Relaxed structures from a DFT study of SiH2(NEt2)2 adsorbed on amorphous Al2O3 with 7.2 OH per nm²

They can include metastable forms and reference structures, such as a clean host or a free molecule. Learned potentials proposed many of the starting structures, and made any amorphous part.

A slab (Al72C8H50N2O122Si), relaxed in r2SCAN+rVV10 with the first 104 atoms held:
255
Lattice="14.9465 0 0 -0.4733 14.8365 0 0 0 36" pbc="T T F"
H 10.179 3.767 5
H 2.469 11.185 5
H 1.038 0.044 5.199
H 8.275 7.462 5.199
H 3.041 3.541 5.731
H 10.277 10.959 5.731
O 0.355 0.411 5.761
O 10.582 3.503 5.829
O 7.592 7.829 5.761
O 2.872 10.921 5.829
H 12.92 3.476 6.071
H 5.21 10.895 6.071
O 3.419 3.941 6.52
O 10.655 11.36 6.52
H 5.532 0.909 6.611
H 12.769 8.327 6.611
O 12.959 4.206 6.703
H 6.51 6.627 6.696
O 5.249 11.624 6.703
H 13.746 14.045 6.696
O 0.907 3.279 6.923
O 9.609 5.759 6.856
O 8.144 10.697 6.923
O 1.899 13.177 6.856
O 2.869 1.349 7.008
O 5.553 1.782 7.013
O 10.105 8.767 7.008
O 12.79 9.2 7.013
O 9.796 0.95 7.106
Al 0.861 1.464 7.097
Al 9.611 2.621 7.104
O 7.967 3.343 7.13
Al 11.228 4.802 7.081
O 2.086 8.368 7.106
Al 8.097 8.883 7.097
Al 1.901 10.039 7.104
O 0.257 10.761 7.13
Al 3.518 12.22 7.081
O 6.423 5.827 7.281
O 13.659 13.245 7.281
Al 8.091 5.105 7.485
Al 0.382 12.523 7.485
Al 4.02 2.601 7.626
O 11.853 6.381 7.639
Al 11.257 10.019 7.626
O 4.143 13.8 7.639
O 14.057 1.818 7.656
O 6.348 9.236 7.656
Al 2.06 4.405 7.78
Al 10.14 7.227 7.85
Al 9.296 11.824 7.78
Al 2.43 14.646 7.85
Al 14.329 3.701 7.858
Al 6.62 11.12 7.858
O 3.364 5.818 8.201
O 10.601 13.236 8.201
Al 6.812 2.434 8.336
O 10.482 3.667 8.326
Al 14.049 9.853 8.336
O 2.772 11.086 8.326
Al 10.332 0.011 8.432
O 1.192 0.202 8.424
Al 2.622 7.429 8.432
O 8.428 7.62 8.424
O 5.396 3.583 8.509
O 0.506 5.039 8.528
Al 5.085 5.312 8.5
O 12.633 11.001 8.509
O 7.743 12.458 8.528
Al 12.322 12.73 8.5
O 2.82 3.28 8.972
O 10.057 10.698 8.972
Al 12.64 7.015 9.114
Al 4.93 14.433 9.114
O 6.635 0.832 9.174
Al 13.199 1.683 9.16
O 8.344 5.219 9.245
O 13.872 8.251 9.174
Al 5.489 9.102 9.16
O 0.634 12.637 9.245
O 11.574 0.961 9.329
O 3.864 8.38 9.329
O 13.266 3.426 9.36
O 5.556 10.844 9.36
O 3.74 0.205 9.503
O 10.977 7.623 9.503
O 8.234 2.634 9.619
O 0.524 10.053 9.619
Al 7.493 6.851 9.739
O 1.411 7.275 9.674
Al -0.216 14.27 9.739
O 8.648 14.694 9.674
Al 9.451 3.925 9.782
Al 1.741 11.344 9.782
O 5.783 6.028 9.955
O 13.02 13.446 9.955
O 13.334 5.786 10.122
O 5.624 13.205 10.122
Al 0.323 5.853 10.183
Al 7.559 13.271 10.183
O 14.385 0.993 10.252
O 6.675 8.411 10.252
Al 7.978 1.094 10.604
Al 0.268 8.512 10.604
Al 2.662 3.532 10.645
Al 9.888 10.979 10.645
Al 12.51 4.328 10.699
Al 4.807 11.746 10.711
O 3.002 11.91 10.94
O 10.705 4.461 10.956
Al 2.929 0.383 11.084
Al 11.048 0.919 11.082
Al 10.179 7.836 11.089
Al 3.342 8.341 11.078
O 1.125 4.363 11.192
O 8.623 6.929 11.212
O 8.359 11.812 11.209
O 0.897 14.349 11.212
O 3.998 4.326 11.507
O 11.24 11.761 11.499
O 9.548 1.711 11.556
O 2.836 2.071 11.575
O 0.143 6.919 11.62
O 1.847 9.124 11.567
O 4.659 9.457 11.649
O 10.057 9.526 11.583
O 7.38 14.34 11.618
O 6.599 1.68 11.747
O 12.36 2.049 11.664
Al 5.18 5.743 11.684
Al 12.423 13.172 11.688
O 13.891 9.125 11.783
Al 13.951 1.244 11.897
Al 6.247 8.654 11.901
O 3.721 6.913 12.051
O 10.963 14.34 12.063
O 11.389 7.215 12.178
O 3.621 14.526 12.21
O 6.631 4.749 12.328
O 13.9 12.2 12.329
O 12.697 4.527 12.512
O 6.229 7.056 12.527
O 5.029 11.948 12.504
O 13.462 14.491 12.533
Al 7.814 6.276 12.703
Al 0.107 13.714 12.715
Al 5.404 0.742 12.758
Al 6.624 3.084 12.824
Al 10.83 4.843 12.811
Al 12.666 8.224 12.784
Al 13.908 10.542 12.844
Al 3.242 12.412 12.81
Al 0.677 3.851 12.872
Al 7.886 11.298 12.895
O 14.487 2.509 12.973
O 6.81 9.912 12.958
Al 10.904 10.851 13.038
Al 3.668 3.432 13.054
Al 9.473 2.046 13.299
O 9.099 5.142 13.332
Al 0.344 6.899 13.325
Al 1.804 9.519 13.304
Al 7.565 14.281 13.317
Al 4.843 10.271 13.402
O 1.459 12.648 13.366
O 5.037 2.416 13.499
Al 12.556 2.791 13.469
O 10.792 3.158 13.543
O 12.309 9.891 13.503
O 3.094 10.666 13.519
H 8.677 4.246 13.653
H 1.069 11.731 13.658
O 9.507 0.327 13.842
O 8.054 2.896 13.796
O 2.049 3.123 13.783
O 0.109 5.217 13.801
O 0.394 10.381 13.807
O 9.285 10.565 13.789
O 1.284 0.058 13.935
O 3.955 5.084 13.912
Al 3.506 7.001 13.914
O 13.624 7.227 13.922
O 8.561 7.447 13.917
O 1.791 7.777 13.875
O 11.213 12.507 13.908
O 7.367 12.639 13.899
Al 10.736 14.394 13.937
O 5.921 14.669 13.91
Al 13.163 5.447 14.08
O 4.576 8.545 14.127
O 12.322 1.096 14.192
O 11.381 5.751 14.327
O 3.714 13.202 14.446
Al 5.517 12.929 14.542
Al 1.501 1.648 14.648
Al 8.757 9.062 14.602
O 13.107 3.809 14.942
H 3.99 5.051 14.885
Al 9.874 6.535 14.854
O 5.423 11.114 14.934
H 11.298 12.429 14.873
Al 2.123 13.929 14.864
H 12.857 0.916 14.974
H 4.825 8.48 15.058
O 10.281 8.318 15.308
H 6.201 10.657 15.315
O 2.971 0.876 15.403
H 13.904 3.417 15.355
O 3.605 6.713 15.683
O 10.757 14.064 15.695
H 8.025 0.6 15.751
H 3.781 1.229 15.778
O 0.284 2.185 15.773
O 7.588 9.545 15.803
H 10.893 8.639 15.97
H 5.534 1.098 16.076
H 2.963 7.143 16.247
O 9.198 5.882 16.292
O 1.434 13.284 16.306
H 10.473 14.762 16.285
H 1.292 12.342 16.392
Si 6.786 0.456 16.522
H 9.384 4.975 16.532
H 7.364 8.886 16.464
H 8.026 13.176 16.468
N 5.942 13.508 16.519
H 0.246 1.763 16.633
H 3.8 11.53 16.63
H 9.085 2.632 16.664
H 7.097 11.72 16.661
C 7.166 12.754 16.995
H 3.947 13.921 17.066
C 4.763 13.294 17.433
C 4.252 11.871 17.557
C 9.148 2.69 17.754
H 5.042 11.17 17.831
N 7.168 1.174 18.022
H 10.198 2.811 18.031
H 9.179 0.568 18.077
H 8.6 3.577 18.074
H 3.494 11.856 18.342
C 8.566 1.425 18.38
H 6.012 3.652 18.425
H 5.036 13.67 18.424
C 7.422 12.756 18.496
H 5.181 1.284 18.6
H 8.393 12.29 18.669
H 7.447 13.759 18.92
C 6.161 1.567 18.998
H 6.679 12.176 19.043
C 6.15 3.054 19.328
H 8.642 1.471 19.472
H 7.081 3.366 19.803
H 6.292 0.989 19.925
H 5.336 3.278 20.02

A slab (Al72C8H50N2O122Si), relaxed in r2SCAN+rVV10 with the first 104 atoms held:
255
Lattice="14.9465 0 0 -0.4733 14.8365 0 0 0 36" pbc="T T F"
H 10.179 3.767 5
H 2.469 11.185 5
H 1.038 0.044 5.199
H 8.275 7.462 5.199
H 3.041 3.541 5.731
H 10.277 10.959 5.731
O 0.355 0.411 5.761
O 10.582 3.503 5.829
O 7.592 7.829 5.761
O 2.872 10.921 5.829
H 12.92 3.476 6.071
H 5.21 10.895 6.071
O 3.419 3.941 6.52
O 10.655 11.36 6.52
H 5.532 0.909 6.611
H 12.769 8.327 6.611
O 12.959 4.206 6.703
H 6.51 6.627 6.696
O 5.249 11.624 6.703
H 13.746 14.045 6.696
O 0.907 3.279 6.923
O 9.609 5.759 6.856
O 8.144 10.697 6.923
O 1.899 13.177 6.856
O 2.869 1.349 7.008
O 5.553 1.782 7.013
O 10.105 8.767 7.008
O 12.79 9.2 7.013
O 9.796 0.95 7.106
Al 0.861 1.464 7.097
Al 9.611 2.621 7.104
O 7.967 3.343 7.13
Al 11.228 4.802 7.081
O 2.086 8.368 7.106
Al 8.097 8.883 7.097
Al 1.901 10.039 7.104
O 0.257 10.761 7.13
Al 3.518 12.22 7.081
O 6.423 5.827 7.281
O 13.659 13.245 7.281
Al 8.091 5.105 7.485
Al 0.382 12.523 7.485
Al 4.02 2.601 7.626
O 11.853 6.381 7.639
Al 11.257 10.019 7.626
O 4.143 13.8 7.639
O 14.057 1.818 7.656
O 6.348 9.236 7.656
Al 2.06 4.405 7.78
Al 10.14 7.227 7.85
Al 9.296 11.824 7.78
Al 2.43 14.646 7.85
Al 14.329 3.701 7.858
Al 6.62 11.12 7.858
O 3.364 5.818 8.201
O 10.601 13.236 8.201
Al 6.812 2.434 8.336
O 10.482 3.667 8.326
Al 14.049 9.853 8.336
O 2.772 11.086 8.326
Al 10.332 0.011 8.432
O 1.192 0.202 8.424
Al 2.622 7.429 8.432
O 8.428 7.62 8.424
O 5.396 3.583 8.509
O 0.506 5.039 8.528
Al 5.085 5.312 8.5
O 12.633 11.001 8.509
O 7.743 12.458 8.528
Al 12.322 12.73 8.5
O 2.82 3.28 8.972
O 10.057 10.698 8.972
Al 12.64 7.015 9.114
Al 4.93 14.433 9.114
O 6.635 0.832 9.174
Al 13.199 1.683 9.16
O 8.344 5.219 9.245
O 13.872 8.251 9.174
Al 5.489 9.102 9.16
O 0.634 12.637 9.245
O 11.574 0.961 9.329
O 3.864 8.38 9.329
O 13.266 3.426 9.36
O 5.556 10.844 9.36
O 3.74 0.205 9.503
O 10.977 7.623 9.503
O 8.234 2.634 9.619
O 0.524 10.053 9.619
Al 7.493 6.851 9.739
O 1.411 7.275 9.674
Al -0.216 14.27 9.739
O 8.648 14.694 9.674
Al 9.451 3.925 9.782
Al 1.741 11.344 9.782
O 5.783 6.028 9.955
O 13.02 13.446 9.955
O 13.334 5.786 10.122
O 5.624 13.205 10.122
Al 0.323 5.853 10.183
Al 7.559 13.271 10.183
O 14.385 0.993 10.252
O 6.675 8.411 10.252
Al 7.978 1.094 10.604
Al 0.268 8.512 10.604
Al 2.661 3.533 10.645
Al 9.887 10.978 10.644
Al 12.51 4.328 10.699
Al 4.807 11.745 10.713
O 3.002 11.91 10.94
O 10.705 4.46 10.956
Al 2.929 0.384 11.084
Al 11.046 0.918 11.083
Al 10.179 7.835 11.089
Al 3.342 8.343 11.079
O 1.124 4.363 11.192
O 8.622 6.93 11.213
O 8.359 11.809 11.21
O 0.897 14.349 11.213
O 3.997 4.327 11.508
O 11.24 11.759 11.497
O 9.546 1.707 11.561
O 2.835 2.073 11.575
O 0.144 6.919 11.621
O 1.847 9.124 11.568
O 4.657 9.461 11.649
O 10.058 9.525 11.583
O 7.381 14.34 11.615
O 6.6 1.683 11.742
O 12.359 2.046 11.666
Al 5.179 5.744 11.683
Al 12.421 13.169 11.688
O 13.891 9.123 11.782
Al 13.951 1.241 11.897
Al 6.244 8.656 11.901
O 3.721 6.914 12.053
O 10.959 14.338 12.064
O 11.389 7.213 12.177
O 3.626 14.529 12.206
O 6.629 4.752 12.328
O 13.898 12.197 12.329
O 12.696 4.525 12.511
O 6.228 7.058 12.527
O 5.027 11.952 12.508
O 13.459 14.488 12.531
Al 7.812 6.277 12.705
Al 0.104 13.711 12.714
Al 5.41 0.741 12.752
Al 6.623 3.086 12.821
Al 10.829 4.841 12.81
Al 12.667 8.221 12.783
Al 13.907 10.54 12.845
Al 3.239 12.412 12.811
Al 0.676 3.848 12.872
Al 7.889 11.291 12.896
O 14.487 2.505 12.975
O 6.803 9.913 12.961
Al 10.903 10.846 13.036
Al 3.665 3.428 13.053
Al 9.47 2.044 13.305
O 9.098 5.143 13.331
Al 0.344 6.897 13.326
Al 1.805 9.518 13.306
Al 7.574 14.273 13.31
Al 4.845 10.275 13.409
O 1.456 12.646 13.364
O 5.037 2.414 13.495
Al 12.553 2.788 13.469
O 10.79 3.157 13.543
O 12.308 9.886 13.503
O 3.094 10.667 13.522
H 8.674 4.245 13.651
H 1.067 11.73 13.656
O 8.052 2.899 13.794
O 2.046 3.117 13.785
O 0.108 5.215 13.801
O 0.393 10.379 13.807
O 9.286 10.556 13.79
O 1.275 0.053 13.938
O 9.504 0.324 13.852
O 3.949 5.08 13.915
Al 3.507 7.001 13.917
O 13.624 7.225 13.922
O 8.555 7.445 13.926
O 1.791 7.776 13.877
O 11.213 12.501 13.904
O 7.369 12.634 13.895
Al 10.735 14.39 13.937
O 5.936 14.667 13.899
Al 13.162 5.444 14.08
O 4.577 8.547 14.131
O 12.318 1.093 14.192
O 11.379 5.749 14.327
O 3.708 13.214 14.442
Al 5.51 12.94 14.54
Al 1.485 1.646 14.65
Al 8.757 9.058 14.614
O 13.104 3.807 14.941
H 3.98 5.046 14.888
Al 9.867 6.523 14.856
O 5.421 11.127 14.943
H 11.29 12.425 14.87
Al 2.114 13.928 14.868
H 12.832 0.922 14.99
H 4.838 8.476 15.057
O 10.272 8.304 15.326
H 6.205 10.68 15.325
O 2.941 0.874 15.43
H 13.9 3.412 15.355
O 3.608 6.709 15.686
O 10.764 14.052 15.693
H 5.458 1.051 15.81
H 3.766 1.231 15.769
O 0.264 2.186 15.77
O 7.588 9.558 15.808
H 7.994 0.7 15.907
H 10.896 8.626 15.976
O 9.189 5.846 16.285
H 2.978 7.154 16.252
H 7.958 13.109 16.284
O 1.433 13.259 16.304
H 10.431 14.719 16.292
H 1.311 12.313 16.38
Si 6.652 0.528 16.489
H 9.398 4.94 16.51
H 7.361 8.909 16.477
N 5.915 13.559 16.518
H 0.239 1.782 16.639
H 5.27 3.378 16.649
H 3.953 11.445 16.747
H 6.993 11.76 16.814
C 7.153 12.826 16.966
H 3.901 13.881 17.048
C 4.753 13.33 17.453
C 5.237 3.442 17.741
C 4.328 11.89 17.665
N 6.63 1.374 17.978
H 4.289 3.899 18.03
H 5.143 11.269 18.044
H 4.544 1.425 18.063
H 8.699 1.403 18.126
H 6.038 4.116 18.05
C 5.388 2.055 18.36
H 7.956 2.959 18.413
H 3.529 11.886 18.408
C 7.595 13.062 18.399
H 5 13.787 18.416
C 7.844 1.884 18.61
H 8.499 12.476 18.576
H 7.837 14.107 18.591
H 6.847 12.749 19.128
H 5.327 2.118 19.451
C 7.909 1.643 20.113
H 7.774 0.586 20.348
H 8.877 1.965 20.502
H 7.142 2.207 20.644

A slab (Al72C8H50N2O122Si), relaxed in r2SCAN+rVV10 with the first 104 atoms held:
255
Lattice="14.9465 0 0 -0.4733 14.8365 0 0 0 36" pbc="T T F"
H 10.179 3.767 5
H 2.469 11.185 5
H 1.038 0.044 5.199
H 8.275 7.462 5.199
H 3.041 3.541 5.731
H 10.277 10.959 5.731
O 0.355 0.411 5.761
O 10.582 3.503 5.829
O 7.592 7.829 5.761
O 2.872 10.921 5.829
H 12.92 3.476 6.071
H 5.21 10.895 6.071
O 3.419 3.941 6.52
O 10.655 11.36 6.52
H 5.532 0.909 6.611
H 12.769 8.327 6.611
O 12.959 4.206 6.703
H 6.51 6.627 6.696
O 5.249 11.624 6.703
H 13.746 14.045 6.696
O 0.907 3.279 6.923
O 9.609 5.759 6.856
O 8.144 10.697 6.923
O 1.899 13.177 6.856
O 2.869 1.349 7.008
O 5.553 1.782 7.013
O 10.105 8.767 7.008
O 12.79 9.2 7.013
O 9.796 0.95 7.106
Al 0.861 1.464 7.097
Al 9.611 2.621 7.104
O 7.967 3.343 7.13
Al 11.228 4.802 7.081
O 2.086 8.368 7.106
Al 8.097 8.883 7.097
Al 1.901 10.039 7.104
O 0.257 10.761 7.13
Al 3.518 12.22 7.081
O 6.423 5.827 7.281
O 13.659 13.245 7.281
Al 8.091 5.105 7.485
Al 0.382 12.523 7.485
Al 4.02 2.601 7.626
O 11.853 6.381 7.639
Al 11.257 10.019 7.626
O 4.143 13.8 7.639
O 14.057 1.818 7.656
O 6.348 9.236 7.656
Al 2.06 4.405 7.78
Al 10.14 7.227 7.85
Al 9.296 11.824 7.78
Al 2.43 14.646 7.85
Al 14.329 3.701 7.858
Al 6.62 11.12 7.858
O 3.364 5.818 8.201
O 10.601 13.236 8.201
Al 6.812 2.434 8.336
O 10.482 3.667 8.326
Al 14.049 9.853 8.336
O 2.772 11.086 8.326
Al 10.332 0.011 8.432
O 1.192 0.202 8.424
Al 2.622 7.429 8.432
O 8.428 7.62 8.424
O 5.396 3.583 8.509
O 0.506 5.039 8.528
Al 5.085 5.312 8.5
O 12.633 11.001 8.509
O 7.743 12.458 8.528
Al 12.322 12.73 8.5
O 2.82 3.28 8.972
O 10.057 10.698 8.972
Al 12.64 7.015 9.114
Al 4.93 14.433 9.114
O 6.635 0.832 9.174
Al 13.199 1.683 9.16
O 8.344 5.219 9.245
O 13.872 8.251 9.174
Al 5.489 9.102 9.16
O 0.634 12.637 9.245
O 11.574 0.961 9.329
O 3.864 8.38 9.329
O 13.266 3.426 9.36
O 5.556 10.844 9.36
O 3.74 0.205 9.503
O 10.977 7.623 9.503
O 8.234 2.634 9.619
O 0.524 10.053 9.619
Al 7.493 6.851 9.739
O 1.411 7.275 9.674
Al -0.216 14.27 9.739
O 8.648 14.694 9.674
Al 9.451 3.925 9.782
Al 1.741 11.344 9.782
O 5.783 6.028 9.955
O 13.02 13.446 9.955
O 13.334 5.786 10.122
O 5.624 13.205 10.122
Al 0.323 5.853 10.183
Al 7.559 13.271 10.183
O 14.385 0.993 10.252
O 6.675 8.411 10.252
Al 7.978 1.094 10.604
Al 0.268 8.512 10.604
Al 2.657 3.555 10.639
Al 9.898 10.972 10.642
Al 12.513 4.326 10.699
Al 4.801 11.748 10.702
O 10.708 4.464 10.951
O 2.998 11.881 10.953
Al 2.941 0.413 11.088
Al 11.052 0.92 11.084
Al 10.175 7.829 11.086
Al 3.337 8.341 11.081
O 1.125 4.378 11.192
O 8.617 6.937 11.217
O 8.361 11.791 11.194
O 0.911 14.354 11.21
O 4.005 4.337 11.486
O 11.238 11.757 11.504
O 9.552 1.701 11.57
O 2.818 2.103 11.577
O 0.144 6.921 11.62
O 1.838 9.12 11.571
O 10.055 9.518 11.578
O 7.387 14.336 11.621
O 12.363 2.047 11.66
Al 5.181 5.748 11.691
O 4.651 9.463 11.666
Al 12.426 13.167 11.69
O 6.65 1.697 11.77
O 13.867 9.113 11.766
Al 13.957 1.241 11.898
Al 6.243 8.658 11.897
O 3.72 6.923 12.057
O 10.966 14.34 12.067
O 11.372 7.188 12.183
O 3.678 14.615 12.171
O 6.653 4.771 12.321
O 13.875 12.185 12.332
O 12.704 4.535 12.509
O 6.227 7.068 12.534
O 4.992 11.95 12.513
O 13.474 14.487 12.535
Al 7.814 6.288 12.714
Al 0.12 13.716 12.719
Al 5.43 0.789 12.778
Al 6.655 3.113 12.83
Al 10.846 4.871 12.803
Al 12.658 8.202 12.78
Al 13.882 10.525 12.835
Al 3.124 12.288 12.812
Al 0.688 3.842 12.874
Al 7.918 11.257 12.874
O 14.484 2.517 12.956
Al 3.676 3.428 13.032
O 6.776 9.925 12.964
Al 10.903 10.845 13.046
Al 9.487 2.059 13.312
O 9.118 5.169 13.338
Al 0.341 6.88 13.324
Al 1.774 9.474 13.316
O 1.396 12.573 13.324
Al 7.583 14.295 13.324
O 5.07 2.455 13.484
Al 12.562 2.797 13.458
O 10.802 3.179 13.534
O 12.293 9.865 13.502
Al 4.845 10.213 13.461
O 3.087 10.597 13.539
H 0.981 11.677 13.647
H 8.7 4.262 13.663
O 8.082 2.934 13.807
O 2.065 3.135 13.785
O 0.111 5.205 13.805
O 0.36 10.329 13.806
O 9.288 10.531 13.792
O 7.349 12.621 13.808
O 1.347 0.049 13.926
O 9.502 0.337 13.884
O 3.995 5.097 13.871
Al 3.504 6.974 13.927
O 13.626 7.217 13.918
O 1.79 7.748 13.882
O 11.183 12.496 13.913
Al 10.745 14.399 13.938
O 5.924 14.64 13.913
O 8.542 7.448 13.957
Al 13.171 5.436 14.092
Al 5.457 12.86 14.094
O 12.316 1.102 14.173
O 4.593 8.516 14.178
O 11.397 5.753 14.341
O 3.682 13.183 14.333
Al 1.569 1.645 14.666
Al 8.758 9.054 14.662
H 4.106 5.004 14.834
O 13.118 3.794 14.943
Al 9.87 6.508 14.856
O 5.402 11.214 14.944
H 11.226 12.438 14.884
Al 2.196 13.998 14.894
H 12.716 0.964 15.041
H 4.882 8.415 15.093
H 13.924 3.403 15.341
H 6.208 10.829 15.348
O 3.056 0.91 15.381
O 10.263 8.288 15.365
O 3.587 6.665 15.691
O 10.835 14.084 15.694
O 0.332 2.186 15.769
O 7.575 9.614 15.803
H 5 3.737 15.951
H 10.902 8.602 16.003
H 3.644 1.247 16.125
O 9.222 5.78 16.276
H 2.97 7.112 16.268
O 1.542 13.304 16.326
H 10.336 14.634 16.297
H 6.298 1.65 16.385
H 9.539 4.909 16.514
H 7.33 9.042 16.534
H 1.592 12.36 16.468
H 4.733 14.178 16.474
H 0.212 1.698 16.585
H 6.453 14.216 16.912
H 5.68 6.923 17.04
H 6.857 4.713 17.062
C 5.454 14.539 17.212
C 5.897 1.221 17.309
Si 4.412 3.518 17.295
H 2.948 3.752 17.377
H 7.428 7.007 17.422
N 4.539 1.776 17.485
C 6.448 6.685 17.78
C 6.511 5.175 17.99
H 6.56 1.544 18.124
H 5.223 14.057 18.162
H 3.548 0.091 18.254
N 5.233 4.567 18.357
C 3.728 1.133 18.535
H 2.747 1.619 18.518
H 7.274 4.942 18.743
H 6.219 7.219 18.705
H 4.291 6.133 19.412
C 4.591 5.086 19.559
H 3.663 4.527 19.715
C 4.313 1.213 19.938
H 5.286 0.723 19.999
H 4.443 2.249 20.253
H 3.648 0.72 20.65
H 6.339 5.623 20.736
C 5.455 4.987 20.81
H 5.793 3.962 20.974
H 4.888 5.31 21.685
